Relaxed point defects in Sr4Zr4O11 (Pm)

Each is one defect in a periodic cell, named by the atoms that it adds and removes. Nearby atoms may have rearranged, and its site needn't be the most stable one. Unless it was free, the lattice is the bulk crystal's, which may come from another functional.

One interstitial Zr atom (O44Sr16Zr17, charge +2), loosely relaxed in r2SCAN:
77
Lattice="-11.6008 0 0.0013 -5.7916 8.2191 -5.8408 -5.7916 -8.2191 -5.8408" pbc="T T T"
O -21.528 -1.89 -10.284
O -21.558 1.835 -10.242
O -15.828 1.899 -10.241
O -15.723 -1.755 -10.137
O -12.053 -0.037 -9.253
Zr -11.657 -2.058 -9.006
O -17.768 0.029 -8.971
Zr -11.656 2.036 -8.994
Zr -17.422 -2.05 -8.925
Zr -17.481 2.105 -8.854
Sr -8.742 -0.018 -8.795
Sr -14.589 0.068 -8.791
O -17.143 4.109 -8.439
O -13.269 -2.366 -7.75
O -19.297 2.267 -7.826
O -13.299 2.295 -7.756
O -19.064 -2.328 -7.686
O -10.382 -1.797 -7.364
O -16.15 -1.797 -7.265
O -10.519 1.662 -7.258
O -16.087 1.753 -7.282
Zr -7.307 4.112 -6.648
Sr -11.7 -4.11 -6.287
Sr -11.772 4.108 -6.254
Sr -17.519 -4.11 -6.211
O -14.009 -0.076 -6.16
O -8.295 -0.053 -6.173
Zr -14.511 -6.126 -6.053
Zr -14.51 -2.092 -6.053
Zr -8.75 -6.121 -6.019
Zr -8.749 -2.1 -6.019
Sr -17.413 -0.01 -5.958
Zr -14.382 1.91 -6.037
Zr -8.898 1.893 -6.03
Zr -14.382 6.305 -6.037
Zr -8.9 6.326 -6.03
Sr -11.581 -8.072 -5.777
Sr -11.578 -0.148 -5.779
Sr -16.549 4.105 -5.688
O -7.055 2.564 -4.986
O -7.057 5.65 -4.984
O -12.872 -5.798 -4.774
O -7.129 -5.828 -4.789
O -12.872 -2.423 -4.773
O -7.128 -2.393 -4.79
O -12.776 2.239 -4.812
O -12.776 5.976 -4.812
O -10.035 -1.899 -4.401
O -15.765 -1.832 -4.4
O -15.735 1.883 -4.442
O -9.931 1.754 -4.298
Sr -14.673 -4.109 -3.483
O -6.266 0.035 -3.413
Sr -8.747 4.109 -3.263
Sr -8.755 -4.11 -3.188
Zr -5.864 -2.036 -3.153
Zr -5.865 2.055 -3.165
O -11.974 -0.03 -3.132
Zr -11.63 2.049 -3.085
Sr -14.459 4.109 -3.11
O -5.41 4.107 -3.125
O -5.502 -4.109 -3.011
Zr -11.689 -2.106 -3.014
Sr -2.948 0.018 -2.951
O -11.279 4.109 -3.03
Sr -8.8 -0.068 -2.948
O -13.504 -2.263 -1.984
O -7.507 -2.295 -1.914
O -7.477 2.362 -1.908
O -13.274 2.324 -1.846
O -4.59 1.791 -1.523
O -10.294 -1.754 -1.442
O -4.728 -1.66 -1.418
O -10.358 1.793 -1.426
O -8.224 0.073 -0.308
O -2.501 0.052 -0.326
Sr -11.618 0.008 -0.116

One interstitial Zr atom (O44Sr16Zr17, charge +4), loosely relaxed in r2SCAN:
77
Lattice="-11.6008 0 0.0013 -5.7916 8.2191 -5.8408 -5.7916 -8.2191 -5.8408" pbc="T T T"
O -21.556 -1.917 -10.292
O -21.563 1.87 -10.251
O -15.834 1.923 -10.241
O -15.723 -1.705 -10.15
O -12.049 -0.037 -9.285
Zr -11.636 -2.039 -8.979
Zr -11.638 2.046 -9.008
Zr -17.424 -2.058 -8.926
O -17.797 0.054 -8.924
Zr -17.447 2.076 -8.931
Sr -20.361 -0.024 -8.843
Sr -14.56 0.084 -8.78
O -17.346 4.109 -8.335
O -13.283 -2.32 -7.769
O -19.05 -2.345 -7.672
O -19.256 2.326 -7.729
O -13.263 2.271 -7.728
O -10.382 -1.802 -7.371
O -16.154 -1.799 -7.279
O -10.463 1.606 -7.289
O -16.087 1.834 -7.303
Zr -7.263 4.111 -6.7
Sr -11.719 -4.111 -6.302
Sr -17.495 -4.11 -6.199
O -8.288 -0.084 -6.158
Sr -11.759 4.108 -6.219
Zr -14.527 -6.121 -6.075
Zr -14.527 -2.098 -6.075
O -14.067 -0.07 -6.095
Zr -8.735 -6.072 -6.022
Zr -8.734 -2.147 -6.021
Sr -17.381 0.013 -5.99
Zr -8.907 1.791 -6.012
Zr -14.376 1.923 -6.046
Zr -14.376 6.293 -6.045
Zr -8.909 6.429 -6.011
Sr -11.626 -8.068 -5.815
Sr -11.624 -0.15 -5.816
Sr -16.484 4.104 -5.57
O -7.111 2.617 -5.063
O -7.115 5.593 -5.066
O -12.87 -5.811 -4.776
O -7.16 -5.782 -4.754
O -12.87 -2.41 -4.776
O -7.159 -2.438 -4.755
O -12.77 2.201 -4.807
O -12.771 6.013 -4.806
O -15.761 1.911 -4.451
O -15.77 -1.868 -4.409
O -10.042 -1.92 -4.401
O -9.933 1.701 -4.312
Sr -14.648 -4.111 -3.489
O -6.259 0.035 -3.443
Sr -8.707 4.109 -3.286
Sr -8.706 -4.111 -3.15
Zr -5.847 -2.047 -3.167
Zr -11.655 -2.077 -3.09
O -12.008 -0.055 -3.082
Zr -5.846 2.036 -3.141
Zr -11.632 2.056 -3.085
Sr -14.456 4.109 -3.095
O -11.258 4.108 -3.079
O -5.466 4.108 -3.115
O -5.488 -4.109 -2.968
Sr -14.57 0.025 -3
Sr -8.77 -0.083 -2.934
O -13.466 -2.326 -1.888
O -7.471 -2.271 -1.886
O -7.491 2.317 -1.927
O -13.259 2.343 -1.832
O -10.294 -1.833 -1.464
O -4.59 1.799 -1.53
O -4.671 -1.605 -1.449
O -10.36 1.794 -1.44
O -2.496 0.082 -0.308
Sr -11.588 -0.014 -0.15
O -8.281 0.068 -0.244

One interstitial Zr atom (O44Sr16Zr17, charge -2), loosely relaxed in r2SCAN:
77
Lattice="-11.6008 0 0.0013 -5.7916 8.2191 -5.8408 -5.7916 -8.2191 -5.8408" pbc="T T T"
Sr -11.612 0.075 -11.621
O -21.455 1.677 -10.261
O -21.462 -1.81 -10.142
O -15.796 1.813 -10.144
O -15.744 -1.636 -10.014
Zr -17.484 -2.004 -8.907
Zr -11.606 -2.012 -8.945
O -17.928 0.032 -8.867
O -11.782 0.075 -8.905
Sr -14.329 0.189 -8.884
Zr -17.514 2.046 -8.911
Zr -11.493 2.294 -8.886
Sr -8.838 0.047 -8.651
O -13.353 -2.213 -7.862
O -19.278 2.509 -7.82
O -13.278 2.441 -7.688
O -19.109 -2.369 -7.633
Zr -9.421 4.108 -7.435
O -16.27 -6.306 -7.197
O -16.268 -1.904 -7.2
O -10.404 -1.866 -7.214
O -16.265 1.855 -7.226
O -10.343 1.946 -7.155
O -10.342 6.269 -7.154
O -14.09 0.077 -6.371
Sr -11.675 -4.109 -6.257
Sr -17.548 -4.112 -6.176
Sr -17.621 4.107 -6.209
Zr -14.519 -6.334 -6.125
Zr -14.52 -1.886 -6.125
O -8.36 -0.048 -6.117
Zr -8.739 -6.149 -5.963
Zr -8.739 -2.072 -5.963
Zr -14.569 2.108 -6.024
Zr -14.57 6.107 -6.023
Sr -11.589 0.044 -5.898
Sr -12.006 4.108 -5.885
Sr -5.82 -0.077 -5.777
Zr -8.722 2.06 -5.786
Zr -8.721 6.157 -5.785
O -12.804 -6.007 -4.92
O -12.805 -2.212 -4.918
O -6.869 2.11 -4.868
O -6.867 6.107 -4.87
O -12.86 2.093 -4.771
O -12.861 6.123 -4.772
O -7.12 -5.93 -4.69
O -7.124 -2.291 -4.686
O -15.666 -1.677 -4.423
O -10.007 -1.812 -4.305
O -15.671 1.805 -4.303
O -9.951 1.635 -4.17
Sr -14.224 -4.112 -4.01
O -5.071 -4.11 -3.853
Sr -8.852 -4.111 -3.176
O -11.423 4.109 -3.157
O -11.378 -4.11 -3.108
Zr -11.722 -2.048 -3.069
O -5.989 -0.078 -3.065
Zr -11.693 2.001 -3.067
Zr -5.814 2.01 -3.104
Sr -14.596 4.109 -3.098
Zr -5.702 -2.297 -3.043
Sr -8.535 -0.193 -3.043
O -12.135 -0.034 -3.014
Sr -8.897 4.106 -2.98
O -5.523 4.108 -3
Sr -3.047 -0.052 -2.809
O -13.487 -2.512 -1.979
O -7.561 2.208 -2.02
O -7.486 -2.442 -1.846
O -13.319 2.369 -1.794
O -10.473 -1.86 -1.385
O -4.612 1.862 -1.372
O -8.306 -0.079 -0.529
O -2.567 0.047 -0.273
Sr -5.8 -0.049 -0.051

One interstitial Zr atom (O44Sr16Zr17, charge -4), loosely relaxed in r2SCAN:
77
Lattice="-11.6008 0 0.0013 -5.7916 8.2191 -5.8408 -5.7916 -8.2191 -5.8408" pbc="T T T"
Zr -21.681 -0.086 -10.423
O -15.766 -1.82 -10.125
O -15.684 1.849 -10.102
O -21.404 2.141 -10.141
O -12.154 -0.064 -9.23
Zr -11.601 -2.062 -8.958
Zr -17.499 -2.029 -8.975
O -17.708 0.035 -9.002
Zr -11.552 1.951 -8.993
Zr -17.412 2.111 -8.962
Sr -14.559 -0.014 -8.78
O -11.233 -4.149 -8.673
Sr -8.499 0.251 -8.184
O -13.305 -2.288 -7.658
O -19.156 -2.205 -7.717
O -13.29 2.199 -7.704
O -19.056 2.454 -7.696
O -16.225 -1.821 -7.233
O -10.434 -1.801 -7.152
O -16.21 1.772 -7.219
O -10.368 1.809 -7.177
Sr -11.719 4.089 -6.287
Sr -17.467 -4.163 -6.223
Sr -11.721 -4.113 -6.205
Sr -17.435 4.237 -6.21
O -14.13 -0.017 -6.112
Zr -14.526 2.068 -6.056
Zr -14.526 6.098 -6.084
Zr -14.529 -6.167 -6.041
Zr -8.752 -6.115 -5.976
Zr -14.534 -2.083 -6.036
Zr -8.744 -2.089 -5.991
Sr -11.64 0.037 -5.906
Zr -8.703 2.219 -5.945
Zr -8.756 6.092 -5.942
Sr -5.772 -0.009 -5.809
O -8.305 -0.024 -5.744
O -12.746 -5.965 -4.852
O -12.786 5.899 -4.869
O -7.112 -5.793 -4.799
O -12.925 -2.438 -4.763
O -7 -2.404 -4.841
O -12.858 2.382 -4.838
O -6.948 2.399 -4.839
O -7.227 5.659 -4.675
O -15.854 5.888 -4.513
O -9.93 -1.867 -4.314
O -15.72 -1.807 -4.33
O -15.687 1.832 -4.321
O -9.911 1.889 -4.287
O -11.997 -0.001 -3.367
O -6.114 -0.007 -3.267
Sr -8.681 -4.151 -3.216
Sr -14.57 -4.027 -3.184
Zr -11.619 -2.073 -3.169
Zr -11.635 2.103 -3.18
Sr -14.531 4.094 -3.206
Zr -5.848 -2.11 -3.131
Zr -5.837 2.093 -3.102
Sr -8.793 4.129 -3.125
O -11.225 -4.108 -3.016
O -5.494 -4.121 -2.961
Sr -8.677 -0.006 -3.029
O -11.396 4.149 -2.971
Sr -3.099 -0.008 -2.897
O -7.527 -2.262 -1.994
O -7.534 2.236 -1.977
O -13.258 -2.185 -1.784
O -13.309 2.184 -1.848
O -10.421 -1.856 -1.508
O -10.428 1.951 -1.489
O -4.63 -1.841 -1.421
O -4.636 1.756 -1.397
Sr -12.028 0.074 -0.834
O -8.374 -0.039 -0.397
O -2.796 -0.017 -0.234
Sr -5.851 -0.018 -0.012

One interstitial Zr atom (O44Sr16Zr17, charge +1, atomic moments summing to 0.7 μB), loosely relaxed in r2SCAN:
77
Lattice="-11.6008 0 0.0013 -5.7916 8.2191 -5.8408 -5.7916 -8.2191 -5.8408" pbc="T T T"
O -21.51 -1.898 -10.262
O -21.549 1.834 -10.233
O -15.816 1.892 -10.235
O -15.71 -1.764 -10.124
O -12.048 -0.036 -9.268
Zr -11.664 -2.049 -9.002
O -17.758 0.022 -8.981
Zr -11.659 2.034 -8.994
Zr -17.418 -2.05 -8.934
Zr -17.478 2.102 -8.86
Sr -8.738 -0.022 -8.783
Sr -14.584 0.064 -8.786
O -17.136 4.108 -8.455
O -13.276 -2.357 -7.762
O -19.274 2.198 -7.819
O -13.311 2.261 -7.78
O -19.064 -2.319 -7.693
O -10.386 -1.794 -7.356
O -16.16 -1.788 -7.26
O -10.525 1.648 -7.269
O -16.101 1.731 -7.277
Zr -7.33 4.11 -6.709
Sr -11.708 -4.11 -6.295
Sr -17.522 -4.11 -6.222
O -13.997 -0.07 -6.174
O -8.315 -0.063 -6.164
Sr -11.768 4.108 -6.245
Zr -14.514 -6.135 -6.049
Zr -8.75 -6.118 -6.017
Zr -14.514 -2.085 -6.048
Zr -8.75 -2.103 -6.017
Sr -17.44 -0.007 -5.969
Zr -14.399 1.925 -6.041
Zr -8.906 1.911 -6.032
Zr -14.399 6.291 -6.04
Zr -8.907 6.307 -6.032
Sr -11.573 -8.084 -5.775
Sr -11.571 -0.136 -5.775
Sr -16.589 4.108 -5.594
O -7.021 2.544 -4.987
O -7.021 5.673 -4.986
O -12.869 -5.797 -4.777
O -7.117 -5.827 -4.801
O -12.869 -2.424 -4.777
O -7.116 -2.393 -4.802
O -12.765 2.22 -4.826
O -12.765 5.996 -4.826
O -10.023 -1.894 -4.393
O -15.756 -1.832 -4.392
O -15.718 1.894 -4.421
O -9.919 1.762 -4.285
Sr -14.688 -4.11 -3.461
O -6.259 0.035 -3.428
Sr -8.741 4.109 -3.27
Sr -8.753 -4.11 -3.167
Zr -5.867 -2.035 -3.153
Zr -5.872 2.047 -3.162
O -11.964 -0.024 -3.142
Zr -11.626 2.048 -3.093
Sr -14.46 4.109 -3.107
O -5.417 4.108 -3.086
O -5.519 -4.109 -3.008
Zr -11.686 -2.104 -3.019
O -11.283 4.109 -3.029
Sr -8.794 -0.065 -2.944
Sr -2.945 0.021 -2.942
O -13.482 -2.196 -1.976
O -7.519 -2.261 -1.939
O -13.272 2.317 -1.853
O -7.484 2.355 -1.922
O -4.594 1.79 -1.515
O -10.309 -1.734 -1.437
O -4.733 -1.646 -1.429
O -10.368 1.784 -1.42
O -8.208 0.068 -0.329
O -2.521 0.062 -0.32
Sr -11.647 0.004 -0.128

One interstitial Zr atom (O44Sr16Zr17, charge +3, atomic moments summing to 1 μB), loosely relaxed in r2SCAN:
77
Lattice="-11.6008 0 0.0013 -5.7916 8.2191 -5.8408 -5.7916 -8.2191 -5.8408" pbc="T T T"
O -21.542 -1.912 -10.289
O -21.56 1.858 -10.246
O -15.833 1.915 -10.244
O -15.728 -1.713 -10.148
O -12.047 -0.032 -9.269
Zr -11.649 -2.045 -8.997
Zr -11.645 2.045 -9.001
Zr -17.423 -2.057 -8.93
O -17.783 0.04 -8.949
Zr -17.466 2.092 -8.901
Sr -8.753 -0.019 -8.821
Sr -14.572 0.079 -8.79
O -17.269 4.109 -8.361
O -13.275 -2.337 -7.757
O -19.262 2.277 -7.783
O -19.051 -2.347 -7.679
O -13.28 2.291 -7.736
O -10.376 -1.802 -7.369
O -16.15 -1.799 -7.276
O -10.488 1.624 -7.278
O -16.085 1.791 -7.301
Zr -7.345 4.111 -6.639
Sr -11.707 -4.11 -6.304
Sr -17.509 -4.11 -6.207
O -8.286 -0.078 -6.169
Sr -11.742 4.107 -6.235
Zr -14.518 -6.125 -6.066
Zr -14.518 -2.094 -6.066
O -14.046 -0.068 -6.116
Zr -8.74 -6.094 -6.024
Zr -8.74 -2.127 -6.023
Sr -17.398 0.002 -5.98
Zr -8.902 1.833 -6.02
Zr -14.383 1.918 -6.042
Zr -14.383 6.297 -6.041
Zr -8.903 6.385 -6.02
Sr -11.602 -8.07 -5.801
Sr -11.599 -0.15 -5.802
Sr -16.535 4.107 -5.63
O -7.076 2.573 -4.997
O -7.077 5.643 -4.997
O -12.867 -5.804 -4.781
O -7.149 -5.797 -4.764
O -12.867 -2.417 -4.781
O -7.148 -2.424 -4.765
O -12.777 2.229 -4.812
O -12.776 5.986 -4.813
O -15.767 -1.855 -4.405
O -10.041 -1.914 -4.403
O -15.75 1.906 -4.448
O -9.937 1.713 -4.308
Sr -14.647 -4.11 -3.482
O -6.259 0.03 -3.429
Sr -8.724 4.109 -3.266
Sr -8.733 -4.11 -3.169
Zr -5.853 -2.045 -3.16
Zr -5.857 2.042 -3.157
Zr -11.674 -2.093 -3.06
O -11.991 -0.042 -3.109
Zr -11.631 2.055 -3.09
Sr -14.473 4.109 -3.103
O -11.258 4.109 -3.065
O -5.445 4.107 -3.112
O -5.485 -4.109 -2.984
Sr -2.96 0.018 -2.978
Sr -8.783 -0.079 -2.947
O -13.47 -2.275 -1.942
O -7.487 -2.29 -1.894
O -7.484 2.333 -1.916
O -13.26 2.345 -1.839
O -10.293 -1.792 -1.461
O -4.584 1.798 -1.528
O -4.696 -1.621 -1.437
O -10.358 1.795 -1.437
O -8.26 0.065 -0.264
O -2.491 0.076 -0.324
Sr -11.604 -0.005 -0.139

One interstitial Zr atom (O44Sr16Zr17, charge -1, atomic moments summing to 0.7 μB), loosely relaxed in r2SCAN:
77
Lattice="-11.6008 0 0.0013 -5.7916 8.2191 -5.8408 -5.7916 -8.2191 -5.8408" pbc="T T T"
O -21.467 1.676 -10.262
O -21.47 -1.808 -10.154
O -15.795 1.812 -10.15
O -15.734 -1.648 -10.026
Zr -17.481 -2.015 -8.898
Zr -11.607 -2.018 -8.943
O -17.906 0.026 -8.874
O -11.781 0.072 -8.904
Sr -14.336 0.186 -8.881
Zr -17.516 2.049 -8.915
Zr -11.502 2.247 -8.888
Sr -8.823 0.028 -8.675
O -13.347 -2.218 -7.847
O -19.285 2.499 -7.808
O -13.251 2.448 -7.684
O -19.1 -2.374 -7.633
Zr -9.447 4.109 -7.41
O -16.262 -1.912 -7.203
O -10.4 -1.876 -7.22
O -16.251 1.885 -7.233
O -10.375 1.961 -7.137
O -10.375 6.257 -7.137
O -14.098 0.08 -6.376
Sr -11.67 -4.11 -6.255
Sr -17.533 -4.111 -6.152
O -8.363 -0.046 -6.165
Sr -17.614 4.108 -6.19
Zr -14.52 -6.332 -6.124
Zr -14.52 -1.889 -6.123
Zr -8.739 -6.147 -5.962
Zr -8.74 -2.075 -5.962
Zr -14.568 2.099 -6.016
Zr -14.568 6.117 -6.016
Sr -11.593 0.035 -5.9
Sr -11.976 4.108 -5.879
Sr -5.823 -8.151 -5.797
Sr -5.823 -0.071 -5.796
Zr -8.722 2.029 -5.789
Zr -8.722 6.188 -5.789
O -12.811 -6.011 -4.913
O -12.812 -2.21 -4.912
O -6.88 2.096 -4.863
O -6.879 6.12 -4.864
O -12.881 2.125 -4.761
O -12.881 6.091 -4.761
O -7.12 -5.957 -4.689
O -7.121 -2.264 -4.688
O -15.676 -1.677 -4.422
O -10.004 -1.813 -4.31
O -15.679 1.806 -4.314
O -9.943 1.647 -4.185
Sr -14.218 -4.111 -3.997
O -5.103 -4.11 -3.766
Sr -8.857 -4.111 -3.156
O -11.397 4.108 -3.164
O -11.394 -4.111 -3.118
Zr -11.725 -2.051 -3.073
O -5.989 -0.074 -3.065
Zr -11.69 2.012 -3.057
Zr -5.815 2.016 -3.102
Sr -14.599 4.109 -3.093
Zr -5.71 -2.249 -3.047
Sr -8.543 -0.188 -3.041
O -12.114 -0.028 -3.028
Sr -8.871 4.108 -3.001
O -5.532 4.108 -3.016
Sr -3.032 -0.03 -2.833
O -13.494 -2.502 -1.968
O -7.556 2.215 -2.007
O -7.46 -2.45 -1.843
O -13.31 2.373 -1.793
O -10.459 -1.89 -1.392
O -10.472 1.912 -1.361
O -4.609 1.871 -1.378
O -8.308 -0.082 -0.534
O -2.569 0.044 -0.323
Sr -5.803 -0.038 -0.057

One interstitial O atom (O45Sr16Zr16, charge -2), loosely relaxed in r2SCAN:
77
Lattice="-11.6008 0 0.0013 -5.7916 8.2191 -5.8408 -5.7916 -8.2191 -5.8408" pbc="T T T"
Sr -17.21 0 -11.592
O -21.033 0.003 -10.912
O -15.777 -1.822 -10.165
O -15.781 1.822 -10.168
O -11.936 0 -9.149
Zr -11.598 -2.092 -8.979
Zr -11.597 2.094 -8.978
Zr -17.452 -2.066 -8.904
O -17.777 0 -8.907
Zr -17.453 2.066 -8.905
Sr -14.486 0.002 -8.804
O -17.113 -4.113 -8.737
O -11.289 -4.145 -8.723
O -17.111 4.113 -8.733
O -11.288 4.145 -8.715
Sr -8.758 -0.006 -8.644
O -19.152 -2.256 -7.709
O -13.266 -2.282 -7.701
O -19.153 2.259 -7.711
O -13.265 2.281 -7.7
O -10.344 -1.711 -7.318
O -10.34 1.704 -7.323
O -16.191 -1.785 -7.242
O -16.191 1.783 -7.243
Sr -11.852 -4.192 -6.235
O -14.061 -0.002 -6.192
Sr -11.844 4.195 -6.229
Sr -17.314 -4.222 -6.083
Sr -17.321 4.22 -6.083
Zr -14.512 -6.493 -6.023
Zr -8.761 -6.109 -6.004
Zr -8.739 -2.128 -6.021
Zr -14.52 -2.036 -6.013
Zr -14.52 2.032 -6.013
Zr -8.739 2.128 -6.024
Zr -8.762 6.107 -6.005
Zr -14.511 6.498 -6.021
Sr -17.455 -0.001 -5.929
Sr -11.561 -0.001 -5.904
O -8.36 0.001 -5.932
O -12.887 -6.002 -4.763
O -12.9 -2.416 -4.766
O -7.07 -2.407 -4.814
O -12.902 2.416 -4.767
O -7.071 2.404 -4.814
O -7.149 5.851 -4.752
O -12.884 6.006 -4.765
O -7.152 -5.85 -4.75
O -15.89 -5.869 -4.475
O -15.88 5.874 -4.464
O -15.733 -1.882 -4.351
O -10.018 -1.836 -4.395
O -10.021 1.835 -4.4
O -15.733 1.88 -4.351
O -6.132 -0.001 -3.419
Sr -14.554 -4.099 -3.285
O -12.096 0 -3.297
Sr -14.553 4.098 -3.285
Sr -8.712 0.002 -3.17
Sr -8.776 -4.125 -3.106
Zr -11.662 -2.051 -3.109
Zr -5.893 -2.062 -3.095
Zr -11.662 2.05 -3.111
Zr -5.893 2.06 -3.098
Sr -8.776 4.124 -3.105
Sr -3.04 0 -2.873
O -7.52 -2.374 -1.91
O -7.519 2.372 -1.913
O -13.308 -2.234 -1.82
O -13.305 2.233 -1.817
O -10.388 -1.695 -1.49
O -10.385 1.693 -1.496
O -4.617 -1.758 -1.426
O -4.617 1.76 -1.427
O -7.759 0.002 -0.934
O -2.679 -0.002 -0.224
Sr -0.126 0.004 -0.103

One interstitial O atom (O45Sr16Zr16, charge +3, atomic moments summing to 0.3 μB), relaxed in r2SCAN:
77
Lattice="-11.6008 0 0.0013 -5.7916 8.2191 -5.8408 -5.7916 -8.2191 -5.8408" pbc="T T T"
O -21.594 -1.792 -10.281
O -15.822 -1.723 -10.274
O -21.601 1.811 -10.288
O -15.802 1.806 -10.283
O -17.833 -0.01 -9.061
O -12.021 -0.007 -9.063
Zr -17.408 -2.084 -8.951
Zr -11.611 -2.08 -8.958
Zr -17.416 2.059 -8.95
Sr -14.553 -0.014 -8.874
Zr -11.612 2.066 -8.947
Sr -8.761 0.02 -8.817
O -19.003 -2.442 -7.608
O -13.227 -2.433 -7.63
O -19.019 2.339 -7.638
O -13.218 2.407 -7.611
O -10.305 1.671 -7.352
O -16.099 -1.768 -7.323
O -10.296 -1.814 -7.323
O -16.09 1.754 -7.325
Sr -17.479 -4.122 -6.173
Sr -11.666 -4.122 -6.192
Sr -17.509 4.097 -6.167
Sr -11.653 4.098 -6.159
O -14.037 -0.019 -6.095
O -8.271 -0.021 -6.093
Zr -8.665 -6.267 -6.033
Zr -14.478 -6.246 -6.04
Zr -14.478 -1.998 -6.04
Zr -8.664 -1.976 -6.033
Zr -14.469 1.96 -6.029
Zr -8.726 2.065 -6.037
O -9.145 4.097 -5.973
Zr -8.726 6.13 -6.037
Zr -14.469 6.235 -6.029
Sr -17.36 0.023 -5.899
Sr -11.501 -0.03 -5.889
O -12.952 -5.775 -4.724
O -7.156 -5.769 -4.704
O -12.953 -2.471 -4.723
O -7.155 -2.473 -4.703
O -12.96 2.443 -4.707
O -7.124 2.365 -4.726
O -12.96 5.752 -4.707
O -7.124 5.83 -4.726
O -15.809 -1.833 -4.447
O -10.01 -1.832 -4.443
O -10.031 1.697 -4.433
O -15.802 1.769 -4.439
Sr -8.656 4.098 -3.299
Sr -14.465 -4.122 -3.177
Sr -8.686 -4.121 -3.224
O -12.042 -0.015 -3.222
O -6.229 -0.016 -3.222
Sr -14.479 4.097 -3.211
Zr -11.625 -2.085 -3.11
Zr -5.82 -2.09 -3.105
Zr -11.616 2.059 -3.111
Zr -5.82 2.055 -3.117
O -11.208 -4.122 -2.97
O -5.37 -4.121 -2.968
Sr -8.762 -0.012 -3.032
Sr -2.969 -0.044 -2.976
O -11.161 4.097 -3.03
O -5.403 4.098 -3.046
O -13.227 -2.364 -1.797
O -7.426 -2.43 -1.77
O -13.212 2.416 -1.768
O -7.437 2.41 -1.791
O -10.298 -1.78 -1.485
O -4.513 -1.694 -1.511
O -10.308 1.741 -1.482
O -4.506 1.791 -1.48
O -8.246 -0.005 -0.255
O -2.48 -0.003 -0.251
Sr -11.569 -0.049 -0.059
Sr -5.71 0.006 -0.047

Sr in place of one Zr atom (O44Sr17Zr15, charge -2), loosely relaxed in r2SCAN:
76
Lattice="-11.6008 0 0.0013 -5.7916 8.2191 -5.8408 -5.7916 -8.2191 -5.8408" pbc="T T T"
O -21.554 -1.766 -10.2
O -15.751 -1.725 -10.184
O -15.706 1.719 -10.202
O -21.518 1.84 -10.195
O -12.107 -0.023 -9.245
O -17.817 -0.004 -9.059
Zr -11.644 -2.042 -8.956
Zr -11.655 2.033 -8.951
Zr -17.43 2.076 -8.991
Zr -17.449 -2.055 -8.934
O -11.226 -4.085 -8.749
Sr -14.57 0.022 -8.73
Sr -8.767 0.087 -8.679
O -19.068 2.4 -7.953
O -19.053 -2.42 -7.687
O -13.283 -2.289 -7.691
O -13.341 2.326 -7.739
O -10.577 1.515 -7.376
O -16.174 -1.753 -7.269
O -10.396 -1.744 -7.286
O -16.185 1.803 -7.256
Sr -17.503 4.102 -6.281
Sr -17.539 -4.123 -6.231
Sr -11.687 -4.073 -6.206
O -8.179 -0.145 -6.226
Sr -11.765 4.152 -6.235
O -14.087 0.006 -6.148
Zr -14.527 -6.153 -6.019
Zr -8.736 -6.17 -6.016
Zr -14.538 -2.04 -6.013
Zr -8.723 -2.028 -6.017
Zr -14.518 2.054 -6
Sr -8.781 2.189 -6.003
Zr -14.539 6.188 -5.989
Zr -8.745 6.157 -5.975
Sr -5.81 0.073 -5.851
Sr -11.578 -0.009 -5.776
O -12.776 -5.921 -4.917
O -7.088 -5.825 -4.822
O -12.898 -2.343 -4.759
O -12.828 2.355 -4.817
O -6.752 2.353 -4.835
O -7.108 5.765 -4.765
O -12.88 5.882 -4.776
O -7.12 -2.425 -4.726
O -15.768 -1.812 -4.366
O -9.992 -1.75 -4.377
O -15.643 1.805 -4.296
O -10.031 1.58 -4.137
Sr -14.569 -4.057 -3.2
Sr -8.705 -4.098 -3.234
O -6.199 -0.009 -3.243
Sr -14.551 4.102 -3.17
Sr -8.747 4.141 -3.167
O -11.185 -4.094 -3.065
Zr -11.656 -2.058 -3.09
Zr -5.846 -2.063 -3.101
O -12.115 -0.019 -3.113
Zr -11.643 2.057 -3.093
Zr -5.832 2.086 -3.113
O -11.227 4.118 -3.003
O -5.461 -4.121 -2.949
Sr -8.721 -0.032 -2.912
Sr -3.007 0 -2.876
O -7.54 2.304 -1.927
O -13.255 -2.383 -1.81
O -7.475 -2.317 -1.826
O -13.321 2.372 -1.846
O -4.584 -1.724 -1.451
O -10.374 -1.771 -1.432
O -4.588 1.727 -1.414
O -10.45 1.842 -1.332
O -2.483 -0.003 -0.377
O -8.317 0.009 -0.343
Sr -11.631 0.015 -0.078
Sr -5.816 0.023 -0.02
